Relaxed crystal structures

Ca2ZnGe3 (P6/mmm), relaxed in r2SCAN:
{"group": "P6/mmm", "cell": {"a": 8.364, "c": 4.379}, "sites": [["Ca", "1a", 0, 0, 0], ["Ca", "3f", 0.5, 0, 0], ["Zn", "2d", "1/3", "2/3", 0.5], ["Ge", "6m", 0.169, 0.338, 0.5]]}
